Relaxed structures from a DFT study of an adlayer of SiF on Si-terminated NbSi2(10-12)

They can include metastable forms and reference structures, such as a clean host or a free molecule. Learned potentials proposed many of the starting structures, and made any amorphous part.

A slab (F21Nb27Si81), relaxed in rev-vdW-DF2 with the first 45 atoms held:
129
Lattice="14.3393 0 0 -4.658 10.7008 0 0 0 25" pbc="T T F"
Si 10.837 1.617 6
Si 6.56 2.243 6.037
Si -0.275 5.184 6
Si 9.787 5.81 6.037
Si 2.952 8.751 6
Si -1.325 9.377 6.037
Si 13.782 0.504 6.487
Si 2.67 4.071 6.487
Si 5.897 7.638 6.487
Nb 8.364 0.541 6.881
Si 4.105 1.081 6.863
Nb 11.592 4.108 6.881
Si 7.332 4.648 6.863
Nb 0.479 7.674 6.881
Si 10.559 8.215 6.863
Nb 0.284 2.986 7.313
Nb 3.511 6.553 7.313
Nb 6.738 10.12 7.313
Nb 1.702 0.082 7.744
Nb 4.929 3.648 7.744
Nb 8.156 7.215 7.744
Si 9.119 3.031 7.763
Si -1.993 6.598 7.763
Si 1.234 10.165 7.763
Si 12.238 1.901 8.138
Si 1.126 5.468 8.138
Si 4.353 9.035 8.138
Si 6.803 2.023 8.588
Si 2.526 2.649 8.626
Si 10.03 5.59 8.588
Si 5.753 6.216 8.626
Si -1.082 9.157 8.588
Si 8.981 9.783 8.626
Si 9.748 0.911 9.076
Si -1.364 4.478 9.076
Si 1.863 8.045 9.076
Nb 4.331 0.947 9.47
Si 0.071 1.487 9.451
Nb 7.558 4.514 9.47
Si 3.298 5.054 9.451
Nb 10.785 8.081 9.47
Si 6.525 8.621 9.451
Nb 10.589 3.393 9.901
Nb -0.523 6.96 9.901
Nb 2.704 10.526 9.901
Nb 11.99 0.5 10.317
Si 5.103 3.43 10.328
Nb 0.89 4.034 10.339
Si 8.32 6.976 10.324
Nb 4.108 7.635 10.346
Si -2.771 10.597 10.319
Si 11.435 5.839 10.706
Si 8.192 2.284 10.794
Si 0.334 9.401 10.761
Si 12.818 3.008 11.132
Si 9.198 9.602 11.073
Si 2.77 2.398 11.178
Si 6.017 6.036 11.156
Si 1.704 6.63 11.163
Si 4.937 10.152 11.221
Si -2.085 8.436 11.599
Si 5.727 1.276 11.683
Si 8.978 4.82 11.662
Nb 0.338 1.395 12.05
Nb 3.512 4.933 12.002
Si 10.3 1.975 12.143
Si -0.679 5.432 12.145
Nb 6.841 8.556 12.054
Si 2.493 9.057 12.154
Nb 9.797 7.439 12.402
Nb 6.584 3.834 12.49
Nb 3.292 0.194 12.595
Si 12.039 0.327 12.872
Nb 11.206 4.451 12.925
Nb 7.97 0.791 13.014
Si 4.07 7.365 12.964
Si -3.677 9.791 13.012
Si 1.165 3.973 13.064
Nb 0.044 7.978 13.101
Si 4.219 2.789 13.201
Si 7.468 6.262 13.249
Si -1.128 3.007 13.561
Si -2.199 6.748 13.554
Si 2.028 6.329 13.709
Si 5.392 10.069 13.816
Si 1.035 10.343 13.811
Si 5.113 5.257 14.018
Si 9.624 2.603 14.436
Si 9.661 5.968 14.422
Si 5.887 7.638 14.421
Si 8.73 9.003 14.376
Si 1.614 1.171 14.485
Si 6.444 2.254 14.498
Si 13.427 0.815 14.656
Si -1.814 9.056 14.677
Si 4.218 1.193 14.884
Si 8.054 4.32 14.854
Si 1.432 3.314 15.331
Si 12.226 4.605 15.363
F 7.546 8.433 15.515
Si 3.115 10.512 15.546
F 4.779 4.993 15.568
Si -0.469 6.489 15.557
Si 1.488 8.725 15.697
F 1.404 0.298 15.937
F 5.28 7.556 15.93
Si 10.466 8.557 15.914
F 6.415 2.741 16.046
Si 1.848 6.471 16.038
F 9.999 6.727 16.009
F -1.169 9.668 16.052
F 2.681 3.829 16.212
Si 5.294 10.186 16.233
F 7.556 4.916 16.277
F 3.919 1.455 16.434
Si 10.469 1.749 16.479
Si -0.453 3.481 16.68
F 11.223 4.71 16.67
F 7.086 0.56 16.821
F -1.281 7.173 16.81
F 0.918 9.128 17.157
F 2.615 6.157 17.404
F -3.773 8.7 17.491
Si 12.573 1.748 17.576
F 9.453 2.415 17.556
F 5.816 9.436 17.555
F 13.205 0.272 17.684
F -0.104 4.5 17.901
F 12.271 2.191 19.085

A slab (F21Nb27Si81), relaxed in rev-vdW-DF2 with the first 45 atoms held:
129
Lattice="14.3393 0 0 -4.658 10.7008 0 0 0 25" pbc="T T F"
Si 10.837 1.617 6
Si 6.56 2.243 6.037
Si -0.275 5.184 6
Si 9.787 5.81 6.037
Si 2.952 8.751 6
Si -1.325 9.377 6.037
Si 13.782 0.504 6.487
Si 2.67 4.071 6.487
Si 5.897 7.638 6.487
Nb 8.364 0.541 6.881
Si 4.105 1.081 6.863
Nb 11.592 4.108 6.881
Si 7.332 4.648 6.863
Nb 0.479 7.674 6.881
Si 10.559 8.215 6.863
Nb 0.284 2.986 7.313
Nb 3.511 6.553 7.313
Nb 6.738 10.12 7.313
Nb 1.702 0.082 7.744
Nb 4.929 3.648 7.744
Nb 8.156 7.215 7.744
Si 9.119 3.031 7.763
Si -1.993 6.598 7.763
Si 1.234 10.165 7.763
Si 12.238 1.901 8.138
Si 1.126 5.468 8.138
Si 4.353 9.035 8.138
Si 6.803 2.023 8.588
Si 2.526 2.649 8.626
Si 10.03 5.59 8.588
Si 5.753 6.216 8.626
Si -1.082 9.157 8.588
Si 8.981 9.783 8.626
Si 9.748 0.911 9.076
Si -1.364 4.478 9.076
Si 1.863 8.045 9.076
Nb 4.331 0.947 9.47
Si 0.071 1.487 9.451
Nb 7.558 4.514 9.47
Si 3.298 5.054 9.451
Nb 10.785 8.081 9.47
Si 6.525 8.621 9.451
Nb 10.589 3.393 9.901
Nb -0.523 6.96 9.901
Nb 2.704 10.526 9.901
Nb 11.994 0.48 10.29
Si 5.096 3.438 10.344
Nb 0.879 4.04 10.294
Nb 4.099 7.626 10.313
Si -2.771 10.561 10.318
Si 8.33 6.975 10.351
Si 11.426 5.825 10.721
Si 0.336 9.423 10.72
Si 8.19 2.28 10.802
Si 2.761 2.424 11.138
Si 6.023 6.03 11.134
Si 9.209 9.546 11.112
Si 12.826 2.996 11.163
Si 1.705 6.601 11.15
Si 4.93 10.173 11.196
Si 5.784 1.261 11.646
Si -2.093 8.397 11.581
Si 8.987 4.782 11.677
Nb 0.342 1.331 12.085
Si -0.748 5.493 12.07
Nb 6.776 8.533 12.088
Si 10.3 1.997 12.16
Nb 3.419 4.909 12.223
Si 2.493 9.06 12.154
Nb 3.363 0.237 12.511
Nb 6.544 3.837 12.509
Nb 9.822 7.374 12.521
Si 12.011 0.368 12.82
Si 0.895 3.885 12.827
Si 4.198 7.422 12.845
Nb 11.255 4.434 12.973
Nb 0.064 7.974 12.963
Nb 7.996 0.845 13.076
Si -3.551 9.792 13.101
Si 4.287 2.724 13.166
Si 7.506 6.178 13.244
Si -1.12 2.845 13.729
Si -2.099 6.749 13.738
Si 2.189 6.712 13.82
Si 1.126 10.238 13.914
Si 5.422 10.194 13.865
Si 1.846 1.786 14.149
Si 5.181 5.326 14.097
Si 8.333 8.832 14.109
Si 13.744 0.329 14.386
Si 9.564 2.731 14.446
Si 5.895 7.586 14.404
Si 6.335 2.196 14.489
Si 9.582 5.677 14.462
Si -1.508 9.3 14.504
Si 2.408 4.036 14.723
Si 4.207 1.101 14.877
Si 7.809 4.231 14.859
Si 10.744 8.174 14.891
Si -2.066 4.997 15.405
Si -0.104 6.965 15.458
F 1.404 1.174 15.631
F 7.832 8.307 15.607
F 4.971 5.158 15.684
Si 8.214 0.475 15.943
F 5.308 7.865 15.893
F 13.455 0.443 16.012
Si 0.374 4.642 15.969
F 9.656 6.2 16.014
F 6.167 2.63 16.056
Si 2.153 7.307 16.081
F -1.396 9.787 16.054
Si -1.152 2.699 16.167
F 3.059 3.903 16.208
Si 1.813 9.65 16.165
Si 5.785 10.576 16.233
Si 10.889 2.181 16.316
F 7.418 4.779 16.319
F 3.905 1.427 16.406
F 10.364 8.642 16.373
F -1.016 7.436 16.728
F 11.775 5.323 16.904
F 8.024 1.551 17.156
F 2.954 6.752 17.35
F 6.342 9.733 17.476
F 0.916 9.901 17.476
F -0.531 2.337 17.61
F 0.595 4.854 17.555
F 10.34 2.881 17.656

A slab (F21Nb27Si81), relaxed in rev-vdW-DF2 with the first 45 atoms held:
129
Lattice="14.3393 0 0 -4.658 10.7008 0 0 0 25" pbc="T T F"
Si 10.837 1.617 6
Si 6.56 2.243 6.037
Si -0.275 5.184 6
Si 9.787 5.81 6.037
Si 2.952 8.751 6
Si -1.325 9.377 6.037
Si 13.782 0.504 6.487
Si 2.67 4.071 6.487
Si 5.897 7.638 6.487
Nb 8.364 0.541 6.881
Si 4.105 1.081 6.863
Nb 11.592 4.108 6.881
Si 7.332 4.648 6.863
Nb 0.479 7.674 6.881
Si 10.559 8.215 6.863
Nb 0.284 2.986 7.313
Nb 3.511 6.553 7.313
Nb 6.738 10.12 7.313
Nb 1.702 0.082 7.744
Nb 4.929 3.648 7.744
Nb 8.156 7.215 7.744
Si 9.119 3.031 7.763
Si -1.993 6.598 7.763
Si 1.234 10.165 7.763
Si 12.238 1.901 8.138
Si 1.126 5.468 8.138
Si 4.353 9.035 8.138
Si 6.803 2.023 8.588
Si 2.526 2.649 8.626
Si 10.03 5.59 8.588
Si 5.753 6.216 8.626
Si -1.082 9.157 8.588
Si 8.981 9.783 8.626
Si 9.748 0.911 9.076
Si -1.364 4.478 9.076
Si 1.863 8.045 9.076
Nb 4.331 0.947 9.47
Si 0.071 1.487 9.451
Nb 7.558 4.514 9.47
Si 3.298 5.054 9.451
Nb 10.785 8.081 9.47
Si 6.525 8.621 9.451
Nb 10.589 3.393 9.901
Nb -0.523 6.96 9.901
Nb 2.704 10.526 9.901
Nb 11.991 0.496 10.285
Si 5.091 3.442 10.341
Nb 0.877 4.04 10.265
Si 8.324 6.966 10.33
Nb 4.105 7.616 10.322
Si -2.793 10.559 10.325
Si 8.223 2.291 10.796
Si 11.411 5.837 10.758
Si 0.314 9.396 10.754
Si 2.768 2.417 11.138
Si 6.033 6.024 11.126
Si 9.191 9.566 11.11
Si 12.821 3.038 11.193
Si 1.701 6.582 11.183
Si 4.946 10.173 11.197
Si 5.796 1.266 11.618
Si -2.094 8.401 11.632
Si 9.011 4.774 11.698
Nb 6.773 8.525 12.028
Nb 0.312 1.346 12.058
Si 2.522 9.016 12.124
Si 10.361 1.952 12.185
Nb 3.459 4.884 12.192
Si -0.785 5.515 12.168
Nb 9.79 7.413 12.422
Nb 3.356 0.215 12.505
Nb 6.574 3.826 12.487
Si 12.104 0.265 12.8
Si 0.954 3.93 12.751
Si 4.252 7.394 12.87
Nb 8.007 0.77 13.004
Nb 11.256 4.43 13.048
Si -3.64 9.778 13.113
Si 4.322 2.692 13.187
Si 7.506 6.269 13.2
Nb 0.082 7.939 13.218
Si 1.114 10.326 13.723
Si -1.032 2.887 13.835
Si 2.269 6.615 13.825
Si 5.492 10.167 13.853
Si -2.343 6.878 14.005
Si 1.834 1.691 14.14
Si 5.269 5.337 14.058
Si 9.565 5.847 14.383
Si 6.005 7.684 14.392
Si 13.63 0.547 14.485
Si 6.472 2.196 14.483
Si 9.565 2.578 14.48
Si -1.741 9.277 14.47
Si 2.525 3.917 14.644
Si 9.182 8.847 14.744
Si 7.957 4.246 14.807
Si 4.294 1.053 14.853
Si 0.253 4.109 15.525
Si -0.072 6.497 15.518
Si 3.146 10.448 15.538
F 1.374 1.122 15.64
Si 12.099 4.303 15.559
F 5.045 5.147 15.639
F 7.796 8.484 15.64
Si 1.317 8.82 15.612
F 5.408 7.692 15.911
F 6.355 2.624 16.045
Si 10.799 7.773 16.031
F 9.573 6.372 16.091
F -1.906 9.523 16.092
F 3.129 3.858 16.155
Si 2.193 6.734 16.158
F 7.523 4.786 16.268
Si 5.347 10.193 16.264
F 3.937 1.216 16.397
Si 10.16 1.787 16.617
F 7.12 0.456 16.844
F 11.51 5.188 16.821
F -0.922 6.951 16.834
F 0.509 9.365 16.901
F 0.479 3.692 17.087
F 13.33 1.365 17.248
Si 12.267 2.568 17.247
F 3.064 6.455 17.463
F 9.062 2.388 17.641
F -3.383 7.876 17.606
F 5.945 9.494 17.583
F 12.331 3.223 18.695

A slab (F21Nb27Si81), relaxed in rev-vdW-DF2 with the first 45 atoms held:
129
Lattice="14.3393 0 0 -4.658 10.7008 0 0 0 25" pbc="T T F"
Si 10.837 1.617 6
Si 6.56 2.243 6.037
Si -0.275 5.184 6
Si 9.787 5.81 6.037
Si 2.952 8.751 6
Si -1.325 9.377 6.037
Si 13.782 0.504 6.487
Si 2.67 4.071 6.487
Si 5.897 7.638 6.487
Nb 8.364 0.541 6.881
Si 4.105 1.081 6.863
Nb 11.592 4.108 6.881
Si 7.332 4.648 6.863
Nb 0.479 7.674 6.881
Si 10.559 8.215 6.863
Nb 0.284 2.986 7.313
Nb 3.511 6.553 7.313
Nb 6.738 10.12 7.313
Nb 1.702 0.082 7.744
Nb 4.929 3.648 7.744
Nb 8.156 7.215 7.744
Si 9.119 3.031 7.763
Si -1.993 6.598 7.763
Si 1.234 10.165 7.763
Si 12.238 1.901 8.138
Si 1.126 5.468 8.138
Si 4.353 9.035 8.138
Si 6.803 2.023 8.588
Si 2.526 2.649 8.626
Si 10.03 5.59 8.588
Si 5.753 6.216 8.626
Si -1.082 9.157 8.588
Si 8.981 9.783 8.626
Si 9.748 0.911 9.076
Si -1.364 4.478 9.076
Si 1.863 8.045 9.076
Nb 4.331 0.947 9.47
Si 0.071 1.487 9.451
Nb 7.558 4.514 9.47
Si 3.298 5.054 9.451
Nb 10.785 8.081 9.47
Si 6.525 8.621 9.451
Nb 10.589 3.393 9.901
Nb -0.523 6.96 9.901
Nb 2.704 10.526 9.901
Nb 11.993 0.487 10.283
Si 5.092 3.437 10.347
Nb 0.88 4.045 10.294
Si 8.321 6.974 10.332
Nb 4.105 7.626 10.311
Si -2.783 10.552 10.324
Si 11.441 5.824 10.725
Si 0.34 9.419 10.735
Si 8.195 2.28 10.811
Si 6.022 6.037 11.131
Si 9.196 9.556 11.117
Si 2.756 2.419 11.156
Si 12.832 3.011 11.17
Si 1.699 6.605 11.165
Si 4.936 10.175 11.2
Si -2.086 8.402 11.567
Si 5.781 1.257 11.652
Si 8.991 4.778 11.675
Nb 0.331 1.314 12.096
Si -0.774 5.543 12.144
Nb 6.77 8.538 12.069
Si 10.316 1.998 12.171
Nb 3.433 4.915 12.223
Si 2.499 9.056 12.181
Nb 9.837 7.361 12.426
Nb 3.346 0.218 12.537
Nb 6.547 3.847 12.501
Si 12.024 0.357 12.806
Si 0.878 3.896 12.818
Si 4.259 7.437 12.849
Nb 11.256 4.438 12.959
Nb 0.037 7.988 12.995
Nb 8.007 0.831 13.075
Si -3.582 9.719 13.102
Si 4.291 2.731 13.176
Si 7.521 6.233 13.187
Si -1.146 2.834 13.728
Si 2.212 6.749 13.792
Si -2.261 6.871 13.832
Si 5.476 10.194 13.886
Si 1.097 10.267 13.917
Si 5.226 5.391 14.089
Si 1.802 1.751 14.173
Si 13.711 0.212 14.357
Si 9.562 2.717 14.439
Si 9.6 5.732 14.41
Si 6.015 7.687 14.448
Si 6.358 2.213 14.475
Si 8.921 8.614 14.478
Si -1.637 9.278 14.561
Si 2.414 4.01 14.7
Si 7.852 4.266 14.83
Si 4.194 1.113 14.88
Si -2.029 5.021 15.368
Si -0.067 6.934 15.447
F 7.657 8.098 15.569
F 1.397 1.138 15.664
F 4.994 5.226 15.671
Si 10.806 8.104 15.713
Si 8.217 0.441 15.924
F 5.211 7.895 15.856
F 13.406 0.488 15.973
F 6.179 2.646 16.036
Si 0.384 4.61 15.958
F 9.693 6.226 16.021
Si 2.184 7.275 16.07
Si 1.813 9.61 16.148
F -1.298 9.815 16.077
Si -1.156 2.681 16.151
F 3.093 3.932 16.175
Si 5.803 10.617 16.238
Si 10.88 2.225 16.326
F 7.445 4.795 16.296
F 3.912 1.468 16.407
F -0.921 7.423 16.754
F 11.808 5.299 16.885
F 7.988 1.505 17.143
F 2.988 6.727 17.339
F -3.403 8.208 17.297
F 6.414 9.738 17.434
F 0.608 4.827 17.542
F 0.964 9.88 17.487
F -0.521 2.311 17.589
F 10.294 2.943 17.641
